Relaxed point defects in CaPbSn2O6 (Pmc21)

Each is one defect in a periodic cell, named by the atoms that it adds and removes. Nearby atoms may have rearranged, and its site needn't be the most stable one. Unless it was free, the lattice is the bulk crystal's, which may come from another functional.

Pb in place of one Ca atom (Ca7O48Pb9Sn16, charge +2), loosely relaxed in r2SCAN:
80
Lattice="0 11.2851 0 -8.0576 5.6425 -5.7057 -8.0576 5.6425 5.7057" pbc="T T T"
Ca -8.058 15.471 -5.421
Pb -8.051 9.825 -5.333
O -9.523 8.284 -4.094
O -6.592 8.288 -4.104
O -9.619 13.852 -4.061
O -6.497 13.853 -4.065
O -8.056 10.402 -3.112
O -8.055 16.025 -3.036
O -4.012 3.838 -2.822
Sn -10.059 9.873 -2.805
Sn -6.054 9.877 -2.8
O -12.104 15.126 -2.826
Sn -10.026 15.505 -2.827
Sn -6.087 15.505 -2.829
Ca -8.054 12.766 -2.553
Ca -8.053 7.055 -2.527
O -5.819 5.934 -1.701
O -10.282 11.579 -1.719
O -5.835 11.589 -1.721
O -10.296 17.213 -1.698
O -9.621 8.7 -1.195
O -6.503 8.695 -1.201
O -9.643 14.345 -1.186
O -6.482 14.342 -1.191
O -8.058 6.539 -0.151
O -8.059 12.164 -0.179
Pb -4.081 4.273 -0.088
Pb -12.089 9.917 -0.063
Pb -4.018 9.916 -0.058
Pb -12.024 15.557 -0.087
Sn -1.957 1.394 0.025
Sn -1.991 7.048 0.012
Sn -10.025 7.06 0.034
Sn -6.089 7.06 0.033
O -4.031 7.423 0.026
Sn -14.153 12.677 0.02
Sn -10.031 12.7 0.015
Sn -6.084 12.701 0.014
O -12.112 13.086 -0.032
O -3.994 13.084 -0.042
Sn -14.12 18.337 0.009
O -12.078 18.71 0.027
Ca -8.06 9.839 0.278
Ca -8.06 15.481 0.28
O -2.167 5.285 1.096
O -5.77 11.014 1.145
O -13.955 16.57 1.093
O -5.813 5.365 1.166
O -13.856 11.003 1.167
O -10.343 11.015 1.152
O -2.256 11.003 1.171
O -10.295 16.651 1.169
O -9.64 8.233 1.699
O -6.47 8.231 1.694
O -9.653 13.87 1.658
O -6.459 13.868 1.655
O -8.054 10.449 2.628
O -8.054 16.016 2.669
O -4.031 3.85 2.843
Pb -4.044 7.027 2.781
Pb -12.07 12.628 2.774
Pb -4.037 12.627 2.769
O -12.086 15.144 2.839
Pb -12.064 18.307 2.781
Sn -10.009 9.899 2.867
Sn -6.102 9.9 2.863
Sn -10.021 15.509 2.88
Sn -6.089 15.509 2.878
Ca -8.053 7.041 3.094
Ca -8.052 12.767 3.091
O -5.83 5.963 3.985
O -10.326 11.588 3.987
O -5.785 11.595 3.984
O -10.276 17.241 3.99
O -9.603 14.319 4.516
O -6.518 14.319 4.513
O -9.516 8.795 4.598
O -6.6 8.788 4.587
O -8.056 6.507 5.512
O -8.056 12.015 5.505

Pb in place of one Ca atom (Ca7O48Pb9Sn16, charge +1, atomic moments summing to 0.9 μB), loosely relaxed in r2SCAN:
80
Lattice="0 11.2851 0 -8.0576 5.6425 -5.7057 -8.0576 5.6425 5.7057" pbc="T T T"
Pb -8.051 9.859 -5.437
Ca -8.06 15.471 -5.422
O -6.49 8.234 -4.053
O -6.492 13.869 -4.051
O -9.622 8.233 -4.047
O -9.624 13.868 -4.047
O -8.055 10.399 -3.052
O -8.055 16.045 -3.038
O -4.026 3.85 -2.845
Sn -10.049 9.869 -2.817
Sn -6.064 9.872 -2.814
O -12.092 15.136 -2.838
Sn -10.024 15.511 -2.829
Sn -6.089 15.511 -2.83
Ca -8.053 7.08 -2.556
Ca -8.053 12.751 -2.567
O -5.807 5.931 -1.701
O -10.3 11.57 -1.705
O -5.815 11.577 -1.705
O -10.307 17.21 -1.697
O -9.623 8.703 -1.192
O -6.497 8.7 -1.196
O -9.631 14.346 -1.188
O -6.491 14.344 -1.191
O -8.058 6.525 -0.179
O -8.059 12.161 -0.186
Pb -4.055 4.278 -0.081
Pb -12.082 9.926 -0.075
Pb -4.027 9.924 -0.072
Pb -12.052 15.566 -0.079
Sn -1.969 1.39 0.028
Sn -10.022 7.06 0.024
Sn -6.091 7.058 0.023
Sn -1.999 7.071 0.02
O -4.036 7.434 0.01
Sn -14.142 12.675 0.024
Sn -10.024 12.702 0.018
Sn -6.09 12.704 0.018
O -12.09 13.073 -0.015
O -4.018 13.07 -0.015
Sn -14.113 18.36 0.018
O -12.072 18.724 0.009
Ca -8.06 9.835 0.274
Ca -8.059 15.482 0.282
O -5.793 11.011 1.149
O -5.81 5.36 1.154
O -2.238 5.354 1.151
O -13.856 10.996 1.157
O -10.32 11.013 1.154
O -2.258 10.996 1.162
O -13.875 16.646 1.153
O -10.3 16.647 1.158
O -9.623 8.234 1.666
O -6.482 8.23 1.665
O -9.634 13.868 1.661
O -6.477 13.865 1.661
O -8.055 10.416 2.665
O -8.054 16.036 2.667
O -4.035 3.844 2.846
Pb -4.035 7.018 2.784
Pb -12.074 12.635 2.772
Pb -4.031 12.635 2.768
O -12.082 15.137 2.845
Pb -12.073 18.295 2.786
Sn -10.028 9.882 2.855
Sn -6.085 9.884 2.853
Sn -10.022 15.509 2.873
Sn -6.089 15.51 2.872
Ca -8.053 7.067 3.113
Ca -8.054 12.747 3.115
O -5.81 5.935 3.998
O -10.306 11.562 4.014
O -5.808 11.573 4.011
O -10.295 17.21 4.003
O -9.631 8.691 4.506
O -6.495 8.686 4.497
O -9.624 14.335 4.515
O -6.496 14.339 4.514
O -8.057 6.52 5.523
O -8.057 12.176 5.525

Pb in place of one Sn atom (Ca8O48Pb9Sn15, charge -2), loosely relaxed in r2SCAN:
80
Lattice="0 11.2851 0 -8.0576 5.6425 -5.7057 -8.0576 5.6425 5.7057" pbc="T T T"
Ca -7.971 9.82 -5.381
Ca -8.042 15.458 -5.391
O -6.67 8.037 -4.151
O -6.478 13.876 -4.056
O -9.629 8.208 -4.04
O -9.62 13.857 -4.035
O -8.234 10.556 -3.132
O -8.057 16.056 -3.054
Sn -10.077 9.878 -2.854
O -12.1 9.438 -2.822
O -12.076 15.194 -2.834
Sn -10.021 15.509 -2.847
Sn -6.088 15.528 -2.834
Pb -6.094 9.809 -2.714
Ca -7.999 12.758 -2.567
Ca -8.057 7.093 -2.502
O -5.814 5.943 -1.699
O -5.781 11.907 -1.69
O -10.238 17.2 -1.72
O -10.421 11.503 -1.611
O -9.638 8.688 -1.209
O -9.622 14.315 -1.229
O -6.486 14.478 -1.122
O -6.734 8.569 -0.907
Pb -4.046 9.954 -0.162
O -8.06 12.186 -0.199
O -12.061 18.699 -0.154
Pb -4.041 4.269 -0.13
O -8.077 6.397 -0.097
Pb -12.045 9.933 -0.081
Sn -1.958 1.407 0.02
Sn -10.008 7.046 0.012
Sn -1.978 7.062 0.017
O -4.03 7.486 -0.034
Sn -14.174 12.637 -0.019
Sn -10.029 12.704 0.021
Pb -12.092 15.546 0.009
Sn -14.159 18.372 -0.048
Sn -6.115 7.001 0.096
Sn -6.081 12.763 0.068
O -12.089 13.057 0.067
O -3.996 13.118 0.143
Ca -8.133 9.885 0.303
Ca -8.102 15.43 0.285
O -13.845 16.716 0.989
O -13.89 10.921 1.103
O -5.858 10.959 1.098
O -2.248 10.959 1.114
O -5.716 5.33 1.179
O -2.431 5.413 1.162
O -10.287 11.009 1.18
O -10.288 16.662 1.153
O -9.605 8.254 1.633
O -9.501 13.872 1.619
O -6.511 13.879 1.695
O -6.386 8.114 1.821
O -7.996 16.115 2.649
O -8.064 10.362 2.667
Pb -12.124 18.228 2.677
Pb -4.026 7.038 2.756
O -12.082 9.462 2.824
Pb -3.98 12.632 2.81
Pb -12.094 12.69 2.759
O -11.805 15.04 2.784
Sn -10.036 9.863 2.889
Sn -6.08 9.872 2.865
Sn -9.903 15.52 2.882
Sn -6.063 15.506 2.882
Ca -8.078 7.135 3.125
Ca -8.061 12.68 3.135
O -5.902 11.643 3.883
O -5.735 5.9 4.003
O -10.303 11.593 3.975
O -10.359 17.229 4.002
O -9.6 8.712 4.526
O -6.454 8.715 4.524
O -9.533 14.339 4.532
O -6.521 14.37 4.51
O -8.088 6.429 5.387
O -8.086 12.147 5.515

Pb in place of one Sn atom (Ca8O48Pb9Sn15, charge -1, atomic moments summing to 0.9 μB), loosely relaxed in r2SCAN:
80
Lattice="0 11.2851 0 -8.0576 5.6425 -5.7057 -8.0576 5.6425 5.7057" pbc="T T T"
Ca -8.006 9.823 -5.409
Ca -8.051 15.469 -5.405
O -6.619 8.107 -4.117
O -6.468 13.869 -4.053
O -9.627 8.22 -4.044
O -9.62 13.863 -4.038
O -8.182 10.526 -3.107
O -8.05 16.039 -3.046
O -12.099 9.445 -2.83
Pb -6.098 9.84 -2.759
Sn -10.063 9.874 -2.845
Sn -10.02 15.508 -2.841
Sn -6.082 15.52 -2.831
Ca -8.015 12.772 -2.565
Ca -8.066 7.078 -2.526
O -5.807 5.931 -1.695
O -5.796 11.803 -1.704
O -10.238 17.21 -1.722
O -10.41 11.51 -1.626
O -9.629 8.692 -1.202
O -9.627 14.323 -1.215
O -6.486 14.424 -1.146
O -6.658 8.606 -1.023
O -8.066 12.176 -0.2
Pb -4.041 4.265 -0.103
O -8.064 6.447 -0.12
Pb -12.057 9.934 -0.086
Pb -4.015 9.95 -0.101
O -12.07 18.689 -0.119
Sn -1.96 1.412 0.021
Sn -10.011 7.05 0.014
Sn -1.975 7.06 0.021
O -4.028 7.47 -0.029
Sn -14.159 12.659 -0.004
Sn -10.032 12.701 0.023
Pb -12.08 15.552 -0.039
Sn -14.157 18.361 -0.028
Sn -6.098 7.02 0.066
Sn -6.088 12.737 0.054
O -12.089 13.075 0.058
O -4.009 13.091 0.101
Ca -8.111 9.866 0.303
Ca -8.088 15.445 0.287
O -13.854 16.674 1.024
O -13.875 10.955 1.128
O -5.858 10.964 1.104
O -2.225 10.97 1.125
O -5.737 5.347 1.181
O -2.384 5.404 1.173
O -10.296 11.007 1.176
O -10.296 16.656 1.152
O -9.62 8.242 1.646
O -9.549 13.875 1.635
O -6.513 13.878 1.679
O -6.426 8.155 1.755
O -8.064 10.372 2.668
O -8.019 16.095 2.658
Pb -12.091 18.26 2.707
Pb -4.03 7.017 2.757
O -12.081 9.468 2.844
O -4.021 9.548 2.835
Pb -3.996 12.634 2.811
Pb -12.081 12.664 2.774
O -11.906 15.074 2.797
Sn -10.032 9.864 2.887
Sn -6.084 9.871 2.862
Sn -9.949 15.517 2.879
Sn -6.076 15.504 2.881
Ca -8.065 7.121 3.125
Ca -8.062 12.696 3.139
O -5.883 11.62 3.918
O -5.748 5.902 4.012
O -10.299 11.58 3.991
O -10.344 17.22 4.006
O -9.609 8.704 4.521
O -6.459 8.705 4.514
O -9.578 14.344 4.528
O -6.519 14.357 4.511
O -8.073 6.469 5.432
O -8.079 12.153 5.523

Sn in place of one O atom (Ca8O47Pb8Sn17, charge +2), loosely relaxed in r2SCAN:
80
Lattice="0 11.2851 0 -8.0576 5.6425 -5.7057 -8.0576 5.6425 5.7057" pbc="T T T"
Ca -8.082 9.847 -5.5
Ca -8.062 15.449 -5.418
O -6.888 8.254 -4.152
O -9.789 8.241 -4.056
O -6.513 13.922 -4.077
O -9.604 13.884 -4.046
O -8.207 10.53 -3.079
O -8.062 16.074 -3.045
Sn -10.021 15.511 -2.877
O -4.034 4.025 -2.768
O -12.09 9.445 -2.775
Sn -10.092 9.899 -2.791
Sn -6.358 9.872 -2.817
Sn -6.155 15.457 -2.812
Pb -4.027 6.4 -2.709
Ca -8.168 7.09 -2.566
Ca -8.072 12.795 -2.579
O -5.831 11.573 -1.747
O -10.298 17.202 -1.724
O -2.28 5.737 -1.517
O -5.787 5.759 -1.53
O -13.659 11.522 -1.513
O -10.522 11.511 -1.505
O -6.666 8.641 -1.192
O -9.637 8.712 -1.192
O -9.662 14.327 -1.236
O -6.553 14.291 -1.207
Pb -12.09 15.947 -0.458
O -8.077 12.079 -0.265
O -8.046 6.501 -0.174
O -4.027 7.502 -0.053
Pb -12.085 9.934 -0.069
Pb -4.03 10 -0.118
O -4.028 12.933 -0.062
Sn -1.939 1.381 -0.008
Sn -10.005 7.078 0.021
Sn -6.098 7.082 0.044
Sn -1.962 7.08 0.045
Sn -6.123 12.67 -0.009
Sn -14.17 18.364 0.022
O -12.083 18.621 -0.042
Pb -4.03 4.205 0.054
Sn -14.196 12.742 0.069
Sn -9.982 12.743 0.07
Ca -8.05 15.497 0.203
Ca -8.066 9.813 0.289
O -12.088 13.387 0.39
O -5.837 10.95 1.082
O -2.229 10.95 1.089
O -13.877 16.707 1.156
O -10.29 16.706 1.161
O -5.644 5.477 1.28
O -2.422 5.485 1.291
O -13.738 11.148 1.332
O -10.43 11.144 1.335
O -9.602 8.281 1.627
O -9.224 13.899 1.553
O -6.507 8.235 1.664
O -6.321 13.87 1.659
Sn -12.094 14.569 2.173
Pb -4.031 12.695 2.64
O -7.912 16.172 2.626
Pb -4.031 7.013 2.725
O -8.053 10.431 2.664
O -4.033 9.589 2.778
Sn -6.098 9.87 2.828
Pb -12.086 18.246 2.784
Sn -6.028 4.257 2.914
Sn -9.962 9.811 2.894
Sn -9.759 15.509 2.887
Ca -8.036 7.149 3.129
Ca -7.938 12.733 3.139
O -5.817 11.567 3.981
O -10.3 17.189 3.97
O -9.565 8.635 4.49
O -6.461 8.687 4.471
O -9.456 14.276 4.509
O -6.487 14.354 4.514
O -8.045 6.429 5.443
O -8.074 12.14 5.534

Sn in place of one O atom (Ca8O47Pb8Sn17, charge +4), loosely relaxed in r2SCAN:
80
Lattice="0 11.2851 0 -8.0576 5.6425 -5.7057 -8.0576 5.6425 5.7057" pbc="T T T"
Ca -8.083 9.857 -5.514
Ca -8.047 15.456 -5.408
O -9.559 8.253 -4.06
O -6.327 8.326 -4.073
O -9.619 13.904 -4.089
O -6.497 13.904 -4.059
O -8.194 10.549 -3.077
O -8.072 16.05 -3.035
Sn -10.016 15.493 -2.868
O -4.03 4.09 -2.787
Sn -10.076 9.853 -2.821
Sn -6.352 9.998 -2.757
O -12.088 15.213 -2.82
Sn -6.139 15.471 -2.829
Pb -4.023 6.432 -2.601
Ca -8.029 7.071 -2.564
Ca -8.086 12.844 -2.6
O -5.908 5.839 -1.616
O -13.669 11.472 -1.596
O -10.515 11.457 -1.585
O -5.683 11.516 -1.63
O -2.402 11.503 -1.617
O -10.31 17.129 -1.624
O -9.61 8.683 -1.21
O -6.553 8.686 -1.241
O -9.614 14.283 -1.245
O -6.511 14.287 -1.218
Pb -12.087 16.045 -0.535
O -8.049 6.52 -0.166
O -4.024 7.385 -0.188
O -8.058 12.127 -0.227
Pb -4.028 9.988 -0.08
Sn -1.951 1.417 0.034
Pb -4.028 4.219 0.049
Sn -9.984 7.092 0.038
Sn -6.089 7.068 0.04
Sn -1.967 7.067 0.043
Pb -12.083 9.959 -0.049
Sn -14.172 12.671 -0.015
Sn -10.004 12.669 -0.016
Sn -6.103 12.705 0.036
Sn -14.186 18.378 0.037
O -12.082 18.529 -0.003
O -4.025 13.042 0.123
O -12.086 13.15 0.138
Ca -8.044 15.494 0.191
Ca -8.072 9.821 0.296
O -5.689 5.44 1.237
O -2.368 5.443 1.244
O -5.787 11.014 1.158
O -2.273 11.016 1.166
O -13.829 11.074 1.233
O -10.338 11.07 1.234
O -13.832 16.746 1.294
O -10.35 16.759 1.312
O -9.605 8.267 1.643
O -6.484 8.257 1.619
O -6.552 13.895 1.647
O -9.799 13.98 1.623
Sn -12.084 14.43 1.727
Pb -4.023 12.663 2.648
O -7.923 16.189 2.626
Pb -4.029 6.97 2.723
O -8.037 10.41 2.671
Pb -12.086 18.288 2.72
O -4.03 3.771 2.779
Sn -6.097 9.853 2.836
Sn -9.972 9.826 2.877
Sn -6.039 15.497 2.884
Sn -9.765 15.643 2.954
Ca -8.009 7.199 3.102
Ca -8.073 12.715 3.144
O -10.204 11.465 4.098
O -5.799 11.501 4.075
O -9.597 8.634 4.482
O -6.502 8.649 4.467
O -9.565 14.325 4.464
O -6.51 14.326 4.495
O -8.057 6.468 5.471
O -8.066 12.167 5.538

Sn in place of one O atom (Ca8O47Pb8Sn17, charge +6), loosely relaxed in r2SCAN:
80
Lattice="0 11.2851 0 -8.0576 5.6425 -5.7057 -8.0576 5.6425 5.7057" pbc="T T T"
Ca -8.056 15.478 -5.471
O -9.709 14.001 -4.133
O -6.406 13.991 -4.125
O -9.571 8.267 -4.041
O -6.501 8.251 -4.04
Sn -10.312 9.832 -3.052
Sn -5.804 9.834 -3.044
O -8.053 15.968 -2.988
O -4.048 3.86 -2.752
Sn -6.065 4.283 -2.832
Ca -8.058 13.255 -2.759
O -12.068 15.143 -2.774
Sn -10.044 15.568 -2.829
O -3.932 9.48 -2.746
Ca -8.048 7.064 -2.608
O -9.662 11.558 -2.044
O -6.447 11.562 -2.011
O -5.875 6.034 -1.735
O -10.26 17.292 -1.71
O -9.455 9.014 -1.287
O -6.712 9.003 -1.325
Sn -8.067 10.582 -1.299
O -9.615 14.318 -1.194
O -6.503 14.32 -1.193
Pb -4.004 4.216 -0.18
O -12.045 13.002 -0.221
O -4.065 13.014 -0.186
Pb -12.113 15.525 -0.185
O -8.059 6.784 -0.074
Pb -12.199 9.896 -0.072
Sn -1.961 1.421 0.03
Sn -1.961 7.087 0.004
O -4.029 7.413 0.02
Pb -3.902 9.886 -0.047
Sn -14.144 12.701 0.024
Sn -14.149 18.378 0.005
O -12.08 18.719 0.049
Sn -5.994 6.904 0.079
O -8.068 12.032 0.1
Sn -6.071 12.746 0.077
Sn -10.051 12.759 0.088
Sn -10.115 18.213 0.077
Ca -8.065 15.529 0.278
Ca -8.044 9.008 0.847
O -2.054 5.289 1.012
O -14.059 16.577 1.023
O -5.85 5.206 1.085
O -10.353 10.992 1.128
O -5.79 10.971 1.11
O -10.3 16.529 1.114
O -13.788 11.075 1.2
O -2.323 11.1 1.224
O -9.618 13.847 1.699
O -6.506 13.82 1.702
O -9.842 8.104 1.767
O -6.256 8.087 1.759
O -8.06 16.072 2.633
Pb -4.09 12.601 2.748
O -8.054 10.23 2.775
Pb -12.021 12.606 2.76
O -4.133 3.826 2.903
Pb -4.106 7.1 2.871
Sn -10.08 9.9 2.889
Sn -6.033 9.897 2.889
Sn -9.973 15.516 2.879
Sn -6.151 15.504 2.869
Pb -12.002 18.381 2.859
Ca -8.065 12.686 3.108
Ca -8.055 6.993 3.289
O -5.864 5.939 3.987
O -10.302 11.588 3.988
O -5.777 11.571 4.012
O -10.246 17.229 4
O -9.719 8.692 4.509
O -6.409 8.683 4.5
O -9.669 14.384 4.532
O -6.449 14.38 4.528
O -8.054 12.247 5.497
O -8.053 6.539 5.604
Ca -8.06 9.892 5.691

Sn in place of one O atom (Ca8O47Pb8Sn17, charge -2), loosely relaxed in r2SCAN:
80
Lattice="0 11.2851 0 -8.0576 5.6425 -5.7057 -8.0576 5.6425 5.7057" pbc="T T T"
Ca -7.987 9.868 -5.446
Ca -8.006 15.494 -5.337
O -6.751 8.198 -4.117
O -9.675 8.238 -4.013
O -9.638 13.881 -4.015
O -6.505 13.852 -4.038
O -8.151 10.527 -3.111
O -8.044 15.99 -2.973
O -12.088 9.508 -2.824
Sn -10.053 9.892 -2.847
Pb -12.085 12.689 -2.81
Sn -6.08 15.441 -2.805
Sn -10.036 15.543 -2.84
O -4.031 3.564 -2.727
Sn -6.327 9.95 -2.69
Ca -8.054 7.045 -2.561
Ca -8.094 12.809 -2.55
O -10.173 17.318 -1.832
O -5.845 5.907 -1.663
O -10.284 11.566 -1.701
O -5.913 11.762 -1.739
O -9.668 8.764 -1.18
O -9.691 14.344 -1.213
O -6.751 8.69 -1.107
O -6.541 14.403 -1.121
O -8.035 6.516 -0.171
O -8.062 12.147 -0.243
O -12.085 12.858 -0.181
Pb -12.078 9.957 -0.14
Pb -12.088 15.619 -0.095
O -12.084 18.746 -0.131
Sn -1.944 1.447 0.032
Pb -4.027 4.259 -0.03
Sn -9.997 7.089 -0.026
Sn -6.09 7.089 0.039
Sn -1.967 7.089 0.041
Pb -4.026 9.94 0.037
Sn -6.11 12.733 0.035
Sn -14.174 18.374 -0.026
O -4.026 7.476 0.08
Sn -14.168 12.694 0.053
Sn -10.002 12.698 0.052
O -4.024 13.04 0.107
Ca -8.13 15.512 0.257
Ca -8.111 9.859 0.371
O -13.944 16.688 1.019
O -10.231 16.689 1.022
O -13.991 10.904 1.117
O -10.179 10.914 1.122
O -5.916 10.975 1.088
O -2.142 10.977 1.089
O -5.74 5.386 1.161
O -2.32 5.391 1.168
O -9.353 13.851 1.586
O -9.606 8.219 1.662
O -6.471 8.231 1.693
O -6.432 13.873 1.698
Sn -12.077 14.643 2.51
O -4.029 9.605 2.576
O -7.964 16.168 2.599
Pb -12.088 18.127 2.647
O -8.067 10.35 2.733
Pb -12.082 12.033 2.703
Pb -4.028 12.684 2.79
Sn -6.063 4.25 2.86
Sn -10.034 9.8 2.902
Sn -6.077 9.9 2.866
Sn -9.796 15.594 3.007
Ca -8.052 12.693 3.147
Ca -8.016 7.168 3.158
O -5.94 11.682 3.872
O -5.828 5.931 4.001
O -10.2 17.406 3.961
O -10.27 11.537 4.054
O -6.43 8.698 4.492
O -6.46 14.404 4.523
O -9.574 8.758 4.584
O -9.383 14.338 4.599
O -8.054 6.499 5.465
O -8.082 12.162 5.534

Sn in place of one O atom (Ca8O47Pb8Sn17, charge +3, atomic moments summing to 0.8 μB), loosely relaxed in r2SCAN:
80
Lattice="0 11.2851 0 -8.0576 5.6425 -5.7057 -8.0576 5.6425 5.7057" pbc="T T T"
Ca -7.998 9.814 -5.472
Ca -8.063 15.432 -5.46
O -9.585 8.256 -4.061
O -6.392 8.275 -4.119
O -9.578 13.894 -4.079
O -6.464 13.888 -4.038
O -8.22 10.57 -3.078
O -8.044 16.07 -3.085
Sn -9.989 15.508 -2.91
O -4.024 4.011 -2.756
Sn -10.095 9.87 -2.805
Sn -6.125 15.484 -2.808
Pb -3.979 6.496 -2.71
Ca -8.029 7.083 -2.57
Sn -6.397 10.057 -2.593
Ca -8.076 12.868 -2.555
O -5.84 11.762 -1.719
O -10.277 17.172 -1.71
O -5.829 5.87 -1.612
O -13.646 11.441 -1.562
O -2.238 5.779 -1.542
O -10.537 11.467 -1.517
O -9.656 14.319 -1.255
O -9.627 8.708 -1.193
O -6.694 8.682 -1.141
O -6.536 14.38 -1.146
Pb -11.989 16.03 -0.593
O -8.038 6.5 -0.19
O -8.088 12.126 -0.228
Pb -4.015 9.98 -0.117
Sn -1.946 1.398 0.017
Pb -4.055 4.231 0.035
Sn -9.968 7.092 0.017
O -4.037 7.493 -0.045
Pb -12.063 9.918 -0.046
Sn -14.163 12.647 -0.018
Sn -10.018 12.722 0.045
Sn -6.132 12.724 0.044
O -12.066 18.512 -0.029
Sn -6.092 7.07 0.06
Sn -1.974 7.057 0.058
O -4.018 13.01 0.059
Sn -14.17 18.334 0.05
O -12.093 13.249 0.22
Ca -8.09 15.506 0.245
Ca -8.125 9.844 0.353
O -5.835 10.968 1.096
O -2.243 10.955 1.081
O -13.851 16.65 1.236
O -10.234 16.703 1.172
O -5.707 5.434 1.263
O -2.444 5.486 1.305
O -13.738 11.085 1.271
O -10.393 11.098 1.302
O -9.634 8.268 1.65
O -9.431 13.908 1.601
O -6.533 8.224 1.663
O -6.408 13.834 1.717
Sn -12.391 14.635 1.801
Pb -4.069 12.68 2.632
Pb -4.022 6.983 2.742
O -8.056 10.421 2.69
O -7.956 16.114 2.695
Pb -12.057 18.318 2.736
O -4.037 3.763 2.841
O -4.019 9.6 2.801
Sn -6.107 9.843 2.825
Sn -9.975 9.817 2.92
Sn -9.853 15.522 2.861
Sn -6.052 15.497 2.913
Ca -8.067 7.123 3.117
Ca -8.02 12.725 3.163
O -5.805 11.507 4.031
O -10.363 17.162 3.991
O -9.562 8.627 4.501
O -6.476 8.629 4.452
O -9.595 14.285 4.474
O -6.496 14.301 4.523
O -8.046 6.451 5.49
O -8.071 12.132 5.554

Sn in place of one O atom (Ca8O47Pb8Sn17, charge +5, atomic moments summing to 0.8 μB), loosely relaxed in r2SCAN:
80
Lattice="0 11.2851 0 -8.0576 5.6425 -5.7057 -8.0576 5.6425 5.7057" pbc="T T T"
Ca -8.058 9.872 -5.623
Ca -8.057 15.477 -5.477
O -9.701 13.992 -4.122
O -6.413 13.982 -4.115
O -9.591 8.235 -4.043
O -6.509 8.232 -4.047
Sn -10.337 9.787 -3.031
Sn -5.776 9.787 -3.032
O -8.056 15.956 -2.988
Sn -6.057 4.282 -2.825
Sn -10.056 15.566 -2.824
O -4.046 3.849 -2.74
Ca -8.061 13.277 -2.742
O -12.072 15.131 -2.747
Ca -8.052 7.042 -2.62
O -9.896 11.565 -1.89
O -6.219 11.564 -1.892
O -5.852 6.011 -1.718
O -10.28 17.271 -1.698
Sn -8.059 10.538 -1.614
O -6.611 8.942 -1.258
O -9.522 8.947 -1.249
O -9.603 14.316 -1.193
O -6.513 14.317 -1.192
O -12.048 12.998 -0.174
O -4.063 13.02 -0.161
Pb -4.074 4.24 -0.134
O -8.061 6.781 -0.136
Pb -12.186 9.916 -0.082
Pb -3.925 9.91 -0.074
Pb -12.038 15.526 -0.142
Sn -1.97 1.409 0.016
Sn -6.038 7.019 0.043
Sn -1.972 7.085 0.015
O -8.056 11.855 -0.033
Sn -14.143 12.692 0.012
Sn -10.029 12.685 0.04
Sn -6.084 12.687 0.04
Sn -10.077 18.305 0.049
Sn -14.14 18.373 0.015
O -4.037 7.459 0.077
O -12.071 18.755 0.092
Ca -8.063 15.565 0.245
Ca -8.059 9.297 0.805
O -5.864 5.301 1.091
O -2.086 5.308 1.072
O -14.021 16.59 1.069
O -10.27 16.594 1.109
O -10.379 10.996 1.198
O -5.73 11.001 1.197
O -13.806 11.051 1.188
O -2.314 11.065 1.203
O -9.59 13.823 1.647
O -6.532 13.816 1.648
O -6.35 8.161 1.749
O -9.761 8.163 1.758
O -8.059 16.078 2.613
Pb -11.997 12.569 2.709
Pb -4.113 12.569 2.708
O -4.169 3.799 2.823
Pb -4.107 7.082 2.833
O -8.055 10.319 2.82
Sn -9.958 15.504 2.848
Sn -6.161 15.503 2.842
Pb -12.011 18.367 2.833
Sn -10.071 9.888 2.941
Sn -6.043 9.888 2.94
O -11.949 15.078 2.855
Ca -8.058 12.72 3.148
Ca -8.055 7.029 3.238
O -5.859 5.921 3.986
O -10.338 11.576 4.035
O -5.76 11.574 4.043
O -10.259 17.201 3.996
O -9.676 8.681 4.528
O -6.449 8.676 4.52
O -9.644 14.357 4.502
O -6.468 14.359 4.501
O -8.056 12.235 5.54
O -8.057 6.523 5.592

Sn in place of one Ca atom (Ca7O48Pb8Sn17, charge +2), loosely relaxed in r2SCAN:
80
Lattice="0 11.2851 0 -8.0576 5.6425 -5.7057 -8.0576 5.6425 5.7057" pbc="T T T"
Ca -8.06 15.459 -5.42
Sn -8.011 9.755 -5.274
O -9.455 8.331 -4.146
O -6.649 8.309 -4.142
O -9.609 13.843 -4.074
O -6.513 13.829 -4.075
O -8.061 10.396 -3.21
O -8.054 16.013 -3.036
O -4.01 3.829 -2.84
O -12.091 9.466 -2.843
Sn -10.06 9.868 -2.815
Sn -6.06 9.866 -2.806
O -12.106 15.13 -2.836
Sn -10.021 15.492 -2.828
Sn -6.091 15.487 -2.828
Ca -8.063 12.747 -2.552
Ca -8.057 7.046 -2.517
O -5.828 5.92 -1.697
O -10.261 11.565 -1.716
O -5.855 11.577 -1.731
O -10.283 17.2 -1.692
O -9.612 8.68 -1.214
O -6.519 8.68 -1.214
O -9.643 14.329 -1.189
O -6.485 14.324 -1.194
O -8.059 12.148 -0.176
Pb -4.084 4.268 -0.071
O -8.058 6.534 -0.128
O -12.121 13.075 -0.055
O -3.984 13.071 -0.066
Pb -12.02 15.544 -0.081
Sn -1.942 1.406 0.018
Sn -10.028 7.049 0.039
Sn -1.983 7.005 0.019
Sn -6.085 7.05 0.038
O -4.034 7.417 0.024
Pb -12.096 9.888 -0.029
Pb -4.004 9.903 -0.032
Sn -14.16 12.673 0.014
Sn -10.032 12.682 0.018
Sn -6.084 12.683 0.013
Sn -14.143 18.288 0.015
O -12.086 18.676 0.036
Ca -8.066 9.826 0.284
Ca -8.058 15.468 0.284
O -2.244 5.295 1.126
O -5.766 10.995 1.144
O -13.959 16.518 1.071
O -5.819 5.351 1.176
O -13.86 11.002 1.173
O -10.35 11.002 1.159
O -2.248 11.02 1.182
O -10.29 16.64 1.182
O -9.643 8.221 1.712
O -6.471 8.219 1.709
O -9.657 13.859 1.654
O -6.452 13.851 1.653
O -8.055 10.45 2.606
O -8.053 15.981 2.675
Pb -4.03 7.005 2.781
Pb -12.074 12.608 2.778
Pb -4.041 12.601 2.777
O -12.088 15.131 2.844
Pb -12.06 18.294 2.789
Sn -9.996 9.887 2.888
Sn -6.115 9.886 2.88
Sn -10.023 15.486 2.893
Sn -6.088 15.482 2.891
Ca -8.05 7.001 3.078
Ca -8.055 12.756 3.089
O -5.842 5.951 3.984
O -10.341 11.584 3.979
O -5.791 11.591 3.972
O -10.26 17.237 3.989
O -9.581 14.276 4.519
O -6.542 14.276 4.519
O -6.65 8.842 4.65
O -9.448 8.864 4.665
O -8.054 6.49 5.495
O -8.07 11.823 5.534
